Relaxed surfaces of CaSr6Bi2F10 (I4/mmm)

Miller indices refer to the conventional cell with roughly a = 4.0 Å, c = 46.0 Å. A slab's termination, or an adsorbate's site, needn't be the most stable one. Unless it was free, the lattice is the bulk crystal's, which may come from another functional.

A (105) slab (6 Bi, 3 Ca, 30 F and 18 Sr atoms), relaxed in r2SCAN:
57
Lattice="4.0357 0 0 -2.0179 25.0919 0 0 0 27.5451" pbc="T T F"
F 0 23.771 8.008
Bi 2.018 2.708 8.346
Sr 2.018 25.075 8.538
F 2.018 20.424 8.953
F 0 6.716 9.209
Sr 0 21.79 9.422
F 0 17.406 9.581
Sr 2.018 7.771 9.875
F 2.018 23.119 9.994
F 2.018 13.942 10.167
Ca 2.018 18.55 10.245
Sr 0 4.49 10.41
Sr 0 15.268 10.727
F 0 19.745 10.786
F 2.018 5.739 11.085
Bi 2.018 1.511 11.205
F 2.018 16.546 11.421
Sr 2.018 11.849 11.481
F 0 22.45 11.829
F 0 13.108 11.963
Bi 0 9.11 12.309
Sr 2.018 23.797 12.385
F 2.018 18.984 12.559
F 0 4.897 12.89
Sr 0 20.335 13.135
F 0 15.772 13.164
Sr 2.018 6.184 13.525
F 2.018 21.643 13.696
F 2.018 12.313 13.849
Ca 2.018 16.978 13.773
Sr 0 2.68 14.02
Sr 0 13.622 14.41
F 0 18.184 14.382
F 2.018 3.968 14.655
F 2.018 14.972 14.986
Sr 2.018 10.159 15.16
Bi 0 24.846 15.236
F 0 20.848 15.582
F 0 11.506 15.716
F 2.018 17.41 16.124
Sr 2.018 22.108 16.064
Bi 0 7.354 16.34
F 0 3.126 16.46
F 0 14.211 16.759
Sr 0 18.689 16.818
Sr 2.018 4.375 17.135
Ca 2.018 15.407 17.3
F 2.018 20.015 17.379
F 2.018 10.838 17.551
Sr 0 1.094 17.67
F 0 16.551 17.964
Sr 0 12.166 18.123
F 2.018 2.149 18.336
F 2.018 13.532 18.593
Sr 2.018 8.881 19.007
Bi 0 6.157 19.199
F 0 10.185 19.537

A (105) slab (6 Bi, 3 Ca, 30 F and 18 Sr atoms), relaxed in r2SCAN with the first 21 atoms held:
57
Lattice="4.0357 0 0 -2.0179 25.0919 0 0 0 26.7663" pbc="T T F"
F 2.018 2.264 11.395
F 0 17.959 11.676
Sr 0 3.575 11.971
Bi 0 13.828 12.065
F 2.018 23.876 12.071
F 0 9.706 12.459
Sr 2.018 0.121 12.658
F 0 20.628 12.848
Sr 2.018 11.006 13.03
F 0 1.453 13.243
Ca 2.018 21.846 13.383
F 2.018 17.148 13.524
Sr 0 7.595 13.736
F 0 23.065 13.918
Sr 0 18.48 14.109
F 2.018 8.895 14.307
Bi 2.018 4.773 14.701
F 2.018 19.817 14.696
Sr 2.018 15.026 14.796
F 2.018 0.642 15.09
F 0 16.337 15.371
F 2.018 3.827 7.671
Sr 0 4.977 8.377
F 0 0.262 8.49
F 0 10.968 8.657
Sr 2.018 1.599 8.976
Bi 0 14.933 9.124
Sr 2.018 12.297 9.194
F 0 22.282 9.197
F 0 2.929 9.543
Ca 2.018 23.412 9.806
F 2.018 18.91 9.861
Sr 0 9.071 10.12
F 0 24.672 10.293
Sr 0 20.127 10.393
F 2.018 10.335 10.623
Bi 2.018 6.374 10.775
Sr 2.018 16.776 11.059
F 2.018 21.452 11.058
Sr 0 1.825 15.707
F 2.018 22.241 15.708
Bi 0 12.227 15.992
F 0 8.266 16.143
Sr 0 23.566 16.373
F 0 19.021 16.473
Sr 2.018 9.53 16.646
F 2.018 24.783 16.906
Ca 2.018 20.281 16.96
F 2.018 15.672 17.224
Bi 2.018 3.668 17.642
Sr 0 6.304 17.573
F 0 21.411 17.569
Sr 0 17.002 17.791
F 2.018 7.633 18.109
F 2.018 18.339 18.277
Sr 2.018 13.624 18.389
F 0 14.774 19.096

A (109) slab (8 Bi, 4 Ca, 40 F and 24 Sr atoms), relaxed in r2SCAN:
76
Lattice="4.0357 0 0 -2.0179 29.2852 0 0 0 26.9975" pbc="T T F"
F 2.018 4.595 7.72
F 0 8.161 7.983
F 2.018 24.48 7.992
F 2.018 11.357 8.081
F 0 15.046 8.173
Sr 2.018 2.219 8.495
Sr 0 5.782 8.576
Bi 2.018 28.593 8.614
Sr 2.018 22.094 8.714
Sr 0 12.611 8.821
Sr 0 25.653 8.787
Ca 2.018 9.165 8.871
Bi 0 19.147 8.869
Sr 2.018 16.186 8.977
F 0 3.359 9.252
F 2.018 6.883 9.537
F 0 23.231 9.464
F 0 10.229 9.641
F 2.018 13.791 9.691
F 2.018 2.164 10.9
F 0 5.665 11.051
F 2.018 21.978 11.101
F 2.018 8.99 11.202
F 0 12.534 11.274
Sr 0 29.012 11.567
Sr 0 3.292 11.78
Sr 2.018 19.586 11.818
Ca 2.018 6.714 11.917
Sr 0 23.069 11.965
Bi 2.018 25.936 12.012
Sr 0 10.174 12.081
Sr 2.018 13.661 12.149
Bi 0 16.524 12.203
F 0 0.903 12.457
F 2.018 4.46 12.67
F 0 7.757 12.739
F 0 20.74 12.707
F 2.018 11.333 12.939
F 0 28.972 14.058
F 0 3.263 14.259
F 2.018 6.559 14.328
F 2.018 19.565 14.29
F 0 10.116 14.541
Bi 2.018 23.781 14.794
Sr 0 26.643 14.848
Sr 0 0.845 14.916
Bi 0 14.368 14.986
Sr 2.018 17.236 15.032
Ca 2.018 4.305 15.08
Sr 0 7.727 15.217
Sr 0 20.718 15.18
Sr 2.018 11.292 15.431
F 2.018 27.77 15.724
F 2.018 2.029 15.795
F 0 5.355 15.946
F 0 18.326 15.897
F 2.018 8.855 16.098
F 0 26.514 17.306
F 0 0.79 17.357
F 2.018 4.137 17.461
F 2.018 17.074 17.533
F 0 7.66 17.745
Sr 0 24.118 18.02
Ca 2.018 1.854 18.126
Bi 2.018 21.157 18.129
Sr 2.018 14.651 18.211
Sr 2.018 27.693 18.176
Sr 0 18.21 18.283
Sr 0 5.237 18.421
Bi 0 11.711 18.384
Sr 2.018 8.801 18.502
F 2.018 25.258 18.824
F 0 28.948 18.917
F 0 2.858 19.014
F 0 15.825 19.006
F 2.018 6.424 19.278

A (107) slab (6 Bi, 3 Ca, 30 F and 18 Sr atoms), relaxed in r2SCAN:
57
Lattice="4.0357 0 0 -2.0179 26.969 0 0 0 25.4819" pbc="T T F"
Sr 0 8.081 7.839
F 2.018 1.28 7.938
F 2.018 9.281 8.162
F 2.018 24.695 8.388
Bi 2.018 5.31 8.516
Sr 0 2.5 8.634
F 0 21.561 8.649
F 2.018 18.007 8.807
Sr 0 26.016 9.007
Ca 2.018 22.644 9.43
Sr 0 19.282 9.525
F 0 0.309 9.727
Sr 2.018 15.741 9.861
F 0 8.708 10.123
F 0 23.777 10.095
Bi 0 12.895 10.368
F 2.018 20.484 10.353
F 0 16.965 10.472
Sr 2.018 10.015 10.661
Sr 0 6.43 11.229
Bi 2.018 3.552 11.536
F 0 26.309 11.454
F 2.018 7.749 11.83
F 2.018 22.774 11.773
F 0 19.493 11.997
Sr 0 0.618 12.199
F 2.018 15.977 12.255
Sr 0 24.057 12.507
Ca 2.018 20.628 12.741
Sr 0 17.199 12.975
F 2.018 25.279 13.227
Sr 2.018 13.669 13.283
F 0 21.763 13.484
F 0 6.538 13.652
F 2.018 18.482 13.709
Bi 0 10.735 13.946
F 0 14.947 14.028
Sr 2.018 7.857 14.253
Sr 0 4.272 14.821
F 0 24.291 15.01
Bi 2.018 1.392 15.114
F 2.018 20.772 15.129
F 2.018 5.579 15.359
F 0 17.479 15.387
Sr 2.018 25.515 15.621
F 2.018 13.978 15.755
Sr 0 21.974 15.957
Ca 2.018 18.612 16.052
Sr 0 15.24 16.475
F 2.018 23.249 16.675
Sr 2.018 11.786 16.848
F 0 19.694 16.833
Bi 0 8.977 16.966
F 2.018 16.561 17.094
F 0 5.006 17.32
F 0 13.006 17.543
Sr 2.018 6.206 17.643

A (101) slab (6 Bi, 3 Ca, 30 F and 18 Sr atoms), relaxed in r2SCAN:
57
Lattice="4.0357 0 0 -2.0179 23.0626 0 0 0 27.2279" pbc="T T F"
F 0 1.116 7.849
F 0 3.923 7.82
Sr 2.018 2.586 7.894
F 0 11.949 8.543
Bi 2.018 7.967 8.916
Sr 2.018 13.132 8.861
F 0 18.619 9.18
Sr 2.018 17.371 9.308
F 0 21.744 9.558
Sr 0 5.411 9.823
Ca 2.018 22.964 9.781
F 2.018 1.248 9.855
F 2.018 4.009 9.852
Sr 0 10.227 10.402
F 2.018 11.608 10.656
Bi 0 15.082 10.873
F 2.018 18.623 11.309
Sr 0 20.063 11.312
F 2.018 21.483 11.555
F 0 1.116 11.787
Sr 2.018 2.59 11.899
F 0 4.023 11.91
Bi 2.018 7.662 12.005
F 0 11.354 12.635
Sr 2.018 12.755 12.857
Sr 2.018 16.994 13.249
F 0 18.42 13.262
F 0 21.375 13.458
Ca 2.018 22.709 13.614
F 2.018 0.981 13.77
F 2.018 3.936 13.966
Sr 0 5.362 13.979
Sr 0 9.601 14.371
F 2.018 11.003 14.593
Bi 0 14.694 15.223
F 2.018 18.334 15.317
Sr 0 19.766 15.329
F 2.018 21.24 15.441
F 0 0.874 15.673
Sr 2.018 2.294 15.916
F 0 3.734 15.919
Bi 2.018 7.274 16.355
F 0 10.748 16.571
Sr 2.018 12.13 16.826
Sr 2.018 16.946 17.405
F 0 18.347 17.376
F 0 21.108 17.372
Ca 2.018 22.455 17.447
F 2.018 0.612 17.67
Sr 0 4.985 17.92
F 2.018 3.737 18.048
Bi 0 14.389 18.312
Sr 0 9.224 18.367
F 2.018 10.407 18.685
Sr 0 19.771 19.334
F 2.018 18.433 19.408
F 2.018 21.241 19.379
